Relaxed point defects in MgSe (F-43m)

Each is one defect in a periodic cell, named by the atoms that it adds and removes. Nearby atoms may have rearranged, and its site needn't be the most stable one. Unless it was free, the lattice is the bulk crystal's, which may come from another functional.

Co in place of one Mg atom (CoMg26Se27, charge +1, atomic moments summing to 3.4 μB), relaxed in r2SCAN+rVV10:
54
Lattice="-8.8924 0 8.8924 0 8.8924 8.8924 -8.8924 8.8924 0" pbc="T T T"
Mg -2.974 2.974 0.039
Mg -5.914 5.915 0.042
Co -8.891 8.889 0.002
Mg -2.957 0.033 2.961
Mg -5.927 2.959 2.966
Mg -0.036 2.972 2.975
Mg -8.854 5.921 2.976
Mg -2.97 5.92 2.97
Mg -5.932 8.872 2.964
Se -4.446 4.436 4.447
Se -7.408 7.417 4.454
Se -10.366 10.368 4.455
Mg -5.935 0.032 5.932
Mg -8.856 2.971 5.918
Mg -11.85 5.941 5.935
Mg -5.921 5.92 5.923
Mg -0.037 5.921 5.917
Mg -8.886 8.891 5.944
Mg -2.959 8.871 5.93
Mg -11.857 11.851 5.927
Mg -5.93 11.857 5.934
Se -7.42 4.456 7.418
Se -10.375 7.419 7.411
Se -4.45 7.419 7.407
Se -13.333 10.367 7.416
Se -7.405 10.377 7.407
Se -10.366 13.329 7.416
Mg -5.917 2.975 8.854
Mg -2.977 5.916 8.852
Mg -8.892 5.953 8.893
Mg -11.845 8.891 8.898
Mg -5.939 8.892 8.888
Mg -8.892 11.831 8.893
Se -16.409 10.311 10.257
Se -10.276 16.367 10.264
Se -10.365 4.456 10.368
Se -13.334 7.418 10.379
Se -7.409 7.419 10.374
Se -10.38 10.377 10.378
Se -4.451 10.367 10.37
Se -13.342 13.344 10.376
Se -7.418 13.329 10.37
Mg -8.897 8.892 11.841
Mg -5.933 5.942 11.85
Mg -11.852 11.857 11.852
Se -10.376 7.417 13.331
Se -13.338 10.377 13.339
Se -7.418 10.368 13.33
Se -16.3 13.344 13.335
Se -10.376 13.343 13.343
Se -13.338 16.315 13.339
Se -13.333 13.343 16.302
Se -10.265 10.309 16.423
Se -16.399 16.366 16.415

Co in place of one Mg atom (CoMg26Se27, charge +3, atomic moments summing to 3.4 μB), relaxed in r2SCAN+rVV10:
54
Lattice="-8.8924 0 8.8924 0 8.8924 8.8924 -8.8924 8.8924 0" pbc="T T T"
Mg -2.999 3.005 0.053
Mg -5.908 5.912 0.055
Mg -2.988 0.054 2.991
Mg -5.922 2.958 2.969
Mg -0.051 3.002 2.998
Mg -8.837 5.912 2.987
Mg -2.973 5.923 2.974
Mg -5.902 8.852 2.993
Se -4.443 4.425 4.449
Se -7.41 7.413 4.457
Se -10.356 10.355 4.451
Mg -5.903 0.054 5.901
Mg -8.84 3.004 5.892
Mg -11.852 5.949 5.932
Mg -5.917 5.922 5.922
Mg -0.054 5.913 5.905
Mg -2.993 8.852 5.897
Mg -11.858 11.849 5.927
Mg -5.939 11.868 5.939
Mg -8.888 8.892 5.955
Se -7.42 4.449 7.42
Se -10.375 7.405 7.411
Se -4.451 7.417 7.413
Se -13.337 10.354 7.427
Se -7.408 10.372 7.411
Se -10.367 13.324 7.416
Mg -5.896 3.001 8.841
Mg -2.984 5.912 8.838
Mg -8.892 5.956 8.893
Mg -11.833 8.891 8.896
Mg -5.951 8.893 8.891
Mg -8.89 11.846 8.895
Co -8.892 17.778 8.893
Se -16.433 10.244 10.244
Se -10.254 16.415 10.255
Se -10.364 4.449 10.366
Se -13.332 7.414 10.374
Se -7.41 7.406 10.374
Se -10.375 10.372 10.374
Se -4.446 10.356 10.36
Se -13.338 13.347 10.376
Se -7.413 13.323 10.373
Mg -8.894 8.894 11.83
Mg -11.847 11.867 11.845
Mg -5.932 5.949 11.852
Se -10.372 7.416 13.33
Se -13.34 10.388 13.338
Se -7.426 10.356 13.335
Se -16.3 13.348 13.339
Se -10.379 13.346 13.336
Se -13.338 16.305 13.338
Se -13.341 13.347 16.299
Se -10.24 10.241 16.438
Se -16.422 16.416 16.423

Co in place of one Mg atom (CoMg26Se27, charge -1, atomic moments summing to 1.9 μB), relaxed in r2SCAN+rVV10:
54
Lattice="-8.8924 0 8.8924 0 8.8924 8.8924 -8.8924 8.8924 0" pbc="T T T"
Mg -2.953 5.915 2.96
Se -4.443 4.442 4.449
Se -10.374 10.373 4.445
Se -7.403 7.399 4.453
Mg -5.931 5.914 5.94
Mg -8.888 8.888 5.918
Mg -11.852 11.849 5.932
Se -7.413 4.428 7.415
Se -10.373 7.409 7.411
Se -4.446 7.403 7.41
Se -13.34 10.373 7.409
Se -7.409 10.376 7.41
Se -10.375 13.34 7.409
Co -8.911 0.096 8.876
Mg -8.892 5.911 8.892
Mg -11.867 8.888 8.895
Mg -5.917 8.89 8.891
Mg -14.845 11.815 8.926
Mg -8.89 11.868 8.894
Mg -11.804 14.867 8.922
Se -16.335 10.316 10.344
Se -10.294 16.373 10.304
Se -10.369 4.429 10.372
Se -13.332 7.401 10.381
Se -7.413 7.41 10.372
Se -10.376 10.377 10.375
Se -4.44 10.37 10.377
Se -13.335 13.35 10.366
Se -7.403 13.336 10.381
Mg -14.845 8.902 11.833
Mg -17.75 11.816 11.833
Mg -8.913 14.865 11.811
Mg -11.807 17.747 11.813
Mg -8.895 8.89 11.867
Mg -5.925 11.847 11.858
Mg -11.864 11.865 11.861
Mg -14.814 14.817 11.863
Se -10.375 7.403 13.338
Se -13.342 10.374 13.337
Se -7.407 10.371 13.342
Se -16.31 13.351 13.344
Se -10.369 13.351 13.33
Se -13.339 16.315 13.337
Mg -11.838 8.904 14.839
Mg -8.92 11.826 14.836
Mg -14.815 11.866 14.815
Mg -11.863 14.817 14.813
Mg -17.755 14.869 14.873
Mg -14.864 17.748 14.867
Se -10.357 10.338 16.32
Se -13.346 13.353 16.309
Se -16.373 16.376 16.382
Mg -11.839 11.827 17.757
Mg -14.867 14.867 17.764

Co in place of one Mg atom (CoMg26Se27, charge -3, atomic moments summing to 1.9 μB), loosely relaxed in r2SCAN+rVV10:
54
Lattice="-8.8924 0 8.8924 0 8.8924 8.8924 -8.8924 8.8924 0" pbc="T T T"
Co -8.892 8.941 0.066
Mg -5.919 2.958 2.961
Mg -2.963 5.921 2.96
Se -4.441 4.439 4.446
Se -7.405 7.407 4.44
Se -10.376 10.369 4.433
Mg -5.927 5.924 5.923
Mg -8.891 8.894 5.909
Mg -11.851 11.843 5.922
Se -7.41 4.444 7.407
Se -10.374 7.417 7.414
Se -4.447 7.408 7.401
Se -13.344 10.374 7.403
Se -7.407 10.368 7.412
Se -10.376 13.331 7.403
Mg -8.896 5.913 8.89
Mg -11.873 8.896 8.894
Mg -5.907 8.891 8.895
Mg -14.838 11.838 8.912
Mg -8.892 11.86 8.891
Mg -11.831 14.846 8.909
Se -16.336 10.352 10.309
Se -10.319 16.337 10.291
Se -10.371 4.438 10.375
Se -13.342 7.408 10.378
Se -7.417 7.416 10.37
Se -10.373 10.371 10.376
Se -4.43 10.375 10.37
Se -13.338 13.348 10.38
Se -7.405 13.333 10.372
Mg -14.854 8.93 11.825
Mg -17.746 11.829 11.833
Mg -8.92 14.851 11.819
Mg -11.815 17.737 11.811
Mg -8.894 8.893 11.88
Mg -11.862 11.855 11.868
Mg -14.815 14.833 11.867
Se -10.383 7.403 13.336
Se -13.335 10.366 13.344
Se -7.406 10.382 13.341
Se -10.375 13.345 13.335
Se -16.304 13.352 13.345
Se -13.338 16.317 13.347
Mg -14.816 11.857 14.81
Mg -11.861 14.821 14.816
Mg -11.81 8.926 14.861
Mg -8.937 11.817 14.859
Mg -17.757 14.871 14.865
Mg -14.877 17.751 14.867
Se -13.349 13.346 16.305
Se -10.291 10.29 16.378
Se -16.393 16.387 16.381
Mg -11.812 11.821 17.733
Mg -14.872 14.87 17.75

Co in place of one Mg atom (CoMg26Se27, charge -2, atomic moments summing to 1.5 μB), loosely relaxed in r2SCAN+rVV10:
54
Lattice="-8.8924 0 8.8924 0 8.8924 8.8924 -8.8924 8.8924 0" pbc="T T T"
Mg -5.933 8.882 2.953
Se -4.439 4.437 4.446
Se -7.407 7.391 4.449
Se -10.368 10.362 4.449
Mg -5.929 5.914 5.936
Mg -8.88 8.882 5.922
Mg -2.949 8.884 5.935
Mg -11.849 11.84 5.93
Se -7.411 4.432 7.414
Se -10.373 7.408 7.404
Se -4.444 7.394 7.409
Se -13.33 10.363 7.408
Se -7.401 10.373 7.406
Se -10.374 13.327 7.404
Co -8.881 0.169 8.89
Mg -8.888 5.926 8.887
Mg -11.858 8.882 8.896
Mg -5.914 8.884 8.885
Mg -14.838 11.813 8.911
Mg -8.887 11.864 8.892
Mg -11.794 14.862 8.922
Se -10.281 16.397 10.283
Se -10.362 4.433 10.366
Se -13.331 7.392 10.371
Se -7.405 7.41 10.372
Se -16.306 10.318 10.366
Se -10.374 10.372 10.376
Se -4.443 10.366 10.371
Se -13.337 13.346 10.364
Se -7.401 13.328 10.379
Mg -11.845 5.913 11.847
Mg -17.759 11.813 11.833
Mg -8.922 14.86 11.797
Mg -11.802 17.75 11.805
Mg -8.894 8.883 11.86
Mg -5.921 11.842 11.854
Mg -11.858 11.866 11.854
Mg -14.808 14.822 11.858
Se -10.369 7.393 13.331
Se -13.335 10.375 13.335
Se -7.408 10.366 13.33
Se -16.302 13.347 13.332
Se -10.366 13.343 13.333
Se -13.333 16.313 13.335
Mg -8.914 11.815 14.842
Mg -14.814 11.866 14.815
Mg -11.858 14.816 14.811
Mg -17.749 14.859 14.874
Mg -14.863 17.752 14.863
Se -10.358 10.31 16.31
Se -13.335 13.345 16.303
Se -16.386 16.395 16.384
Mg -14.874 14.859 17.748
Mg -11.825 11.814 17.756

Co in place of one Mg atom (CoMg26Se27, atomic moments summing to 2.7 μB), relaxed in r2SCAN+rVV10:
54
Lattice="-8.8924 0 8.8924 0 8.8924 8.8924 -8.8924 8.8924 0" pbc="T T T"
Mg -2.946 2.951 0.005
Mg -5.943 5.941 0.006
Mg -0.004 2.951 2.948
Mg -5.944 8.892 2.949
Mg -2.948 0.006 2.95
Mg -5.927 2.962 2.966
Mg -8.886 5.941 2.95
Mg -2.967 5.928 2.968
Se -4.445 4.445 4.447
Se -7.409 7.413 4.448
Se -10.37 10.375 4.449
Mg -5.944 0.006 5.943
Mg -8.888 2.95 5.946
Mg -11.856 5.93 5.929
Mg -5.924 5.928 5.926
Mg -0.005 5.941 5.943
Mg -8.889 8.892 5.931
Mg -2.947 8.893 5.945
Mg -11.856 11.854 5.928
Se -7.411 4.455 7.411
Se -10.375 7.415 7.411
Se -4.446 7.413 7.41
Se -13.337 10.376 7.413
Se -7.407 10.376 7.409
Se -10.372 13.334 7.412
Mg -5.945 2.951 8.888
Mg -8.892 5.934 8.893
Mg -2.948 5.941 8.887
Mg -11.856 8.891 8.895
Mg -5.927 8.892 8.892
Mg -8.892 11.849 8.893
Co -8.891 17.779 8.894
Se -16.366 10.316 10.312
Se -10.315 16.363 10.315
Se -10.373 4.455 10.374
Se -13.338 7.413 10.375
Se -7.409 7.415 10.375
Se -10.377 10.376 10.376
Se -4.447 10.376 10.372
Se -13.339 13.341 10.371
Se -7.411 13.334 10.374
Mg -5.927 5.93 11.857
Mg -8.894 8.892 11.855
Mg -11.857 11.859 11.858
Se -10.374 7.414 13.338
Se -13.338 10.374 13.339
Se -7.413 10.376 13.337
Se -16.305 13.342 13.337
Se -10.371 13.342 13.34
Se -13.338 16.31 13.339
Mg -14.818 11.859 14.82
Se -13.337 13.342 16.307
Se -10.31 10.314 16.367
Se -16.362 16.363 16.362

Co in place of one Mg atom (CoMg26Se27, charge +2, atomic moments summing to 4 μB), relaxed in r2SCAN+rVV10:
54
Lattice="-8.8924 0 8.8924 0 8.8924 8.8924 -8.8924 8.8924 0" pbc="T T T"
Co 0.001 0.001 0.001
Mg -2.997 3.007 0.054
Mg -5.904 5.903 0.058
Mg -2.984 0.052 2.987
Mg -5.925 2.961 2.968
Mg -0.05 3.004 2.997
Mg -8.836 5.904 2.99
Mg -2.974 5.917 2.975
Mg -5.896 8.84 3
Se -4.445 4.431 4.448
Se -7.413 7.416 4.457
Se -10.354 10.36 4.453
Mg -5.908 0.052 5.906
Mg -8.84 3.007 5.893
Mg -2.966 2.96 5.926
Mg -11.846 5.949 5.939
Mg -5.917 5.917 5.919
Mg -0.055 5.904 5.903
Mg -2.998 8.84 5.891
Mg -5.937 11.853 5.94
Mg -8.882 8.886 5.96
Se -7.423 4.46 7.422
Se -10.374 7.418 7.412
Se -4.452 7.418 7.414
Se -13.334 10.36 7.43
Se -7.405 10.378 7.407
Se -10.362 13.324 7.421
Mg -5.898 3.004 8.84
Mg -2.987 5.903 8.836
Mg -8.892 5.964 8.893
Mg -11.828 8.886 8.903
Mg -5.955 8.888 8.884
Mg -8.891 11.82 8.894
Se -16.426 10.252 10.251
Se -10.258 16.414 10.258
Se -10.361 4.46 10.363
Se -13.331 7.416 10.373
Se -7.41 7.418 10.373
Se -10.379 10.378 10.378
Se -4.45 10.361 10.356
Se -13.339 13.349 10.382
Se -7.42 13.324 10.366
Mg -5.938 5.949 11.846
Mg -8.901 8.888 11.826
Mg -11.847 11.853 11.845
Se -10.369 7.417 13.329
Se -13.338 10.391 13.338
Se -7.43 10.361 13.333
Se -16.293 13.349 13.339
Se -10.384 13.349 13.337
Se -13.338 16.307 13.338
Se -13.338 13.349 16.295
Se -10.247 10.249 16.431
Se -16.418 16.414 16.42

Co in place of one Mg atom (CoMg26Se27, charge +2, atomic moments summing to 4.1 μB), relaxed in HSE06:
54
Lattice="-8.8924 0 8.8924 0 8.8924 8.8924 -8.8924 8.8924 0" pbc="T T T"
Co 0.001 0 0.001
Mg -3.005 3.006 0.075
Mg -5.897 5.893 0.079
Mg -2.996 0.086 3
Mg -5.925 2.961 2.967
Mg -0.074 3.004 3.007
Mg -8.816 5.894 2.996
Mg -2.972 5.917 2.973
Mg -5.893 8.83 3.001
Se -4.445 4.434 4.448
Se -7.411 7.418 4.459
Se -10.357 10.364 4.464
Mg -5.894 0.086 5.895
Mg -8.82 3.006 5.886
Mg -11.841 5.946 5.944
Mg -5.919 5.917 5.921
Mg -0.078 5.893 5.897
Mg -3 8.831 5.89
Mg -5.938 11.846 5.941
Mg -11.857 11.852 5.927
Mg -8.883 8.889 5.96
Se -7.423 4.46 7.422
Se -10.375 7.418 7.411
Se -4.456 7.42 7.412
Se -13.321 10.364 7.426
Se -7.406 10.379 7.408
Se -10.365 13.318 7.418
Mg -5.887 3.004 8.815
Mg -2.994 5.892 8.812
Mg -8.892 5.965 8.892
Mg -11.828 8.889 8.902
Mg -5.956 8.891 8.885
Mg -8.891 11.822 8.894
Se -16.423 10.264 10.252
Se -10.278 16.406 10.275
Se -10.362 4.46 10.363
Se -13.327 7.418 10.375
Se -7.41 7.418 10.373
Se -10.378 10.379 10.377
Se -4.46 10.365 10.359
Se -13.337 13.346 10.38
Se -7.418 13.319 10.368
Mg -5.942 5.947 11.842
Mg -8.9 8.891 11.826
Mg -11.844 11.846 11.846
Se -10.371 7.419 13.327
Se -13.339 10.384 13.338
Se -7.427 10.365 13.323
Se -16.296 13.346 13.34
Se -10.38 13.347 13.337
Se -13.338 16.305 13.339
Se -13.34 13.347 16.298
Se -10.247 10.257 16.433
Se -16.4 16.406 16.401

Co in place of one Mg atom (CoMg26Se27, charge +1, atomic moments summing to 3.4 μB), relaxed in HSE06:
54
Lattice="-8.8924 0 8.8924 0 8.8924 8.8924 -8.8924 8.8924 0" pbc="T T T"
Mg -2.966 2.979 0.036
Mg -5.916 5.909 0.045
Co -8.891 8.891 0.001
Mg -2.965 0.04 2.964
Mg -5.924 2.953 2.972
Mg -0.035 2.977 2.964
Mg -8.852 5.917 2.967
Mg -2.971 5.933 2.976
Mg -5.925 8.868 2.966
Se -4.446 4.441 4.447
Se -7.415 7.42 4.443
Se -10.359 10.367 4.446
Mg -5.926 0.04 5.929
Mg -8.858 2.976 5.93
Mg -11.848 5.934 5.937
Mg -5.92 5.933 5.918
Mg -0.04 5.917 5.927
Mg -8.885 8.89 5.947
Mg -2.966 8.868 5.928
Mg -11.859 11.845 5.922
Mg -5.93 11.856 5.933
Se -7.408 4.466 7.407
Se -10.374 7.415 7.412
Se -4.446 7.418 7.411
Se -13.336 10.37 7.422
Se -7.406 10.381 7.409
Se -10.375 13.32 7.408
Mg -2.974 5.911 8.848
Mg -5.924 2.98 8.856
Mg -8.892 5.943 8.893
Mg -11.843 8.891 8.899
Mg -5.94 8.891 8.887
Mg -8.892 11.84 8.893
Se -16.396 10.303 10.266
Se -10.291 16.369 10.269
Se -10.377 4.466 10.378
Se -13.338 7.418 10.374
Se -7.41 7.415 10.373
Se -10.378 10.381 10.376
Se -4.448 10.371 10.363
Se -13.339 13.343 10.371
Se -7.409 13.32 10.377
Mg -5.935 5.935 11.848
Mg -8.898 8.891 11.839
Mg -11.853 11.856 11.853
Se -10.369 7.421 13.342
Se -13.338 10.376 13.339
Se -7.426 10.367 13.34
Se -16.306 13.343 13.339
Se -10.37 13.343 13.339
Se -13.338 16.308 13.339
Se -13.337 13.343 16.306
Se -10.279 10.301 16.414
Se -16.384 16.368 16.41

Co in place of one Mg atom (CoMg26Se27, atomic moments summing to 2.8 μB), relaxed in HSE06:
54
Lattice="-8.8924 0 8.8924 0 8.8924 8.8924 -8.8924 8.8924 0" pbc="T T T"
Mg -5.941 5.94 0.002
Mg -2.948 0.002 2.95
Mg -5.928 2.963 2.965
Mg -8.89 5.94 2.952
Mg -2.965 5.929 2.966
Se -4.445 4.446 4.447
Se -7.409 7.412 4.445
Se -10.372 10.376 4.446
Mg -5.943 0.001 5.943
Mg -8.892 2.951 5.944
Mg -5.926 5.929 5.928
Mg -0.001 5.941 5.942
Mg -8.89 8.892 5.929
Mg -11.856 11.855 5.929
Se -7.411 4.45 7.411
Se -10.375 7.414 7.41
Se -4.444 7.413 7.409
Se -13.339 10.376 7.412
Se -7.407 10.377 7.409
Se -10.373 13.338 7.411
Mg -11.84 2.951 8.893
Mg -5.943 2.951 8.892
Mg -8.892 5.931 8.893
Mg -2.95 5.941 8.891
Mg -11.857 8.892 8.894
Mg -5.926 8.892 8.892
Mg -8.892 11.853 8.893
Co -8.891 17.781 8.893
Se -16.352 10.328 10.325
Se -10.325 16.35 10.327
Se -10.373 4.45 10.375
Se -13.34 7.413 10.376
Se -7.409 7.414 10.376
Se -10.376 10.377 10.376
Se -4.445 10.377 10.374
Se -13.339 13.341 10.368
Se -7.411 13.339 10.375
Mg -8.892 2.951 11.842
Mg -14.834 8.895 11.843
Mg -8.893 8.892 11.857
Mg -11.858 11.86 11.859
Mg -14.818 14.82 11.858
Se -10.375 7.413 13.34
Se -13.338 10.371 13.339
Se -7.411 10.377 13.339
Se -16.308 13.341 13.338
Se -10.369 13.341 13.34
Se -13.338 16.312 13.339
Mg -11.841 8.895 14.836
Mg -14.817 11.86 14.819
Mg -11.858 14.82 14.82
Se -13.337 13.341 16.309
Se -10.323 10.328 16.354
Se -16.35 16.35 16.351

Co in place of one Mg atom (CoMg26Se27, charge -1, atomic moments summing to 1.9 μB), relaxed in HSE06:
54
Lattice="-8.8924 0 8.8924 0 8.8924 8.8924 -8.8924 8.8924 0" pbc="T T T"
Mg -2.956 5.918 2.962
Se -4.443 4.439 4.449
Se -10.374 10.373 4.445
Se -7.404 7.399 4.452
Mg -5.929 5.918 5.937
Mg -8.887 8.888 5.918
Mg -11.85 11.848 5.934
Se -7.409 4.43 7.411
Se -10.373 7.408 7.411
Se -4.445 7.402 7.41
Se -13.34 10.373 7.409
Se -7.407 10.377 7.41
Se -10.375 13.341 7.409
Co -8.915 0.101 8.872
Mg -8.892 5.909 8.892
Mg -11.867 8.888 8.896
Mg -5.916 8.889 8.891
Mg -14.846 11.815 8.929
Mg -8.89 11.869 8.894
Mg -11.804 14.867 8.925
Se -10.307 16.36 10.318
Se -10.373 4.431 10.377
Se -13.333 7.401 10.381
Se -7.411 7.409 10.373
Se -16.318 10.327 10.36
Se -10.376 10.378 10.377
Se -4.44 10.372 10.378
Se -13.333 13.348 10.361
Se -7.403 13.338 10.381
Mg -14.843 8.902 11.835
Mg -17.747 11.816 11.832
Mg -8.915 14.865 11.81
Mg -11.808 17.745 11.813
Mg -8.894 8.89 11.868
Mg -5.927 11.847 11.856
Mg -11.866 11.867 11.865
Mg -14.812 14.813 11.865
Se -10.375 7.402 13.339
Se -13.341 10.368 13.337
Se -7.407 10.372 13.342
Se -16.316 13.349 13.345
Se -10.363 13.35 13.33
Se -13.339 16.32 13.338
Mg -11.84 8.903 14.837
Mg -8.922 11.827 14.837
Mg -14.812 11.867 14.812
Mg -11.866 14.814 14.811
Mg -17.752 14.868 14.873
Mg -14.864 17.746 14.868
Se -10.376 10.354 16.3
Se -13.347 13.351 16.315
Se -16.36 16.362 16.37
Mg -11.839 11.828 17.755
Mg -14.867 14.867 17.761

Co in place of one Mg atom (CoMg26Se27, charge +3, atomic moments summing to 3.4 μB), relaxed in HSE06:
54
Lattice="-8.8924 0 8.8924 0 8.8924 8.8924 -8.8924 8.8924 0" pbc="T T T"
Mg -3.007 3.003 0.075
Mg -5.903 5.902 0.072
Mg -3 0.083 3.005
Mg -5.922 2.957 2.97
Mg -0.074 3 3.008
Mg -8.821 5.902 2.992
Mg -2.972 5.921 2.974
Mg -5.902 8.843 2.993
Se -4.444 4.426 4.449
Se -7.408 7.411 4.462
Se -10.362 10.361 4.462
Mg -5.889 0.083 5.889
Mg -8.819 3.002 5.885
Mg -11.854 5.946 5.93
Mg -5.917 5.92 5.923
Mg -0.074 5.901 5.901
Mg -2.993 8.842 5.898
Mg -11.858 11.847 5.927
Mg -5.939 11.87 5.938
Mg -8.894 8.897 5.951
Se -7.418 4.453 7.417
Se -10.374 7.4 7.412
Se -4.457 7.415 7.41
Se -13.325 10.36 7.42
Se -7.409 10.367 7.412
Se -10.372 13.315 7.41
Mg -5.886 3 8.817
Mg -2.989 5.899 8.818
Mg -8.891 5.953 8.893
Mg -11.837 8.896 8.89
Mg -5.946 8.898 8.897
Mg -8.891 11.855 8.894
Co -8.892 17.779 8.893
Se -16.427 10.261 10.248
Se -10.273 16.411 10.271
Se -10.367 4.454 10.368
Se -13.326 7.412 10.377
Se -7.41 7.402 10.373
Se -10.375 10.367 10.373
Se -4.457 10.361 10.365
Se -13.339 13.344 10.371
Se -7.409 13.315 10.378
Mg -8.889 8.898 11.835
Mg -11.847 11.87 11.846
Mg -5.931 5.946 11.854
Se -10.375 7.416 13.325
Se -13.339 10.38 13.338
Se -7.421 10.362 13.325
Se -16.305 13.345 13.337
Se -10.373 13.343 13.339
Se -13.338 16.305 13.337
Se -13.339 13.344 16.305
Se -10.245 10.255 16.435
Se -16.405 16.412 16.405

Co in place of one Mg atom (CoMg26Se27, charge -3, atomic moments summing to 1.9 μB), relaxed in HSE06:
54
Lattice="-8.8924 0 8.8924 0 8.8924 8.8924 -8.8924 8.8924 0" pbc="T T T"
Co -8.918 8.918 0.082
Se -4.443 4.438 4.443
Se -7.409 7.409 4.425
Se -10.367 10.371 4.422
Mg -5.929 5.932 5.917
Mg -8.89 8.89 5.911
Mg -11.846 11.844 5.918
Se -7.404 4.45 7.4
Se -10.376 7.411 7.409
Se -4.439 7.405 7.4
Se -13.341 10.379 7.403
Se -7.408 10.373 7.407
Se -10.374 13.335 7.4
Mg -8.893 5.916 8.892
Mg -11.873 8.892 8.895
Mg -5.91 8.892 8.891
Mg -14.841 11.841 8.906
Mg -8.891 11.862 8.892
Mg -11.836 14.834 8.9
Se -16.31 10.362 10.335
Se -10.363 16.299 10.342
Se -10.378 4.437 10.375
Se -13.35 7.404 10.376
Se -7.409 7.412 10.376
Se -10.378 10.377 10.377
Se -4.428 10.377 10.369
Se -13.339 13.343 10.363
Se -7.403 13.342 10.37
Mg -14.842 8.928 11.826
Mg -17.744 11.837 11.823
Mg -5.924 11.85 11.848
Mg -8.915 14.838 11.825
Mg -11.83 17.747 11.824
Mg -11.856 5.927 11.853
Mg -8.896 8.894 11.875
Mg -11.865 11.864 11.868
Mg -14.813 14.82 11.869
Se -10.381 7.403 13.346
Se -13.331 10.363 13.347
Se -7.404 10.381 13.341
Se -16.316 13.35 13.349
Se -10.362 13.339 13.342
Se -13.35 16.328 13.351
Mg -14.811 11.864 14.812
Mg -11.866 14.817 14.812
Mg -11.81 8.926 14.862
Mg -8.918 11.826 14.853
Mg -17.755 14.871 14.868
Mg -14.876 17.758 14.873
Se -10.31 10.331 16.344
Se -13.342 13.343 16.316
Se -16.371 16.368 16.369
Mg -11.813 11.822 17.738
Mg -14.866 14.867 17.745
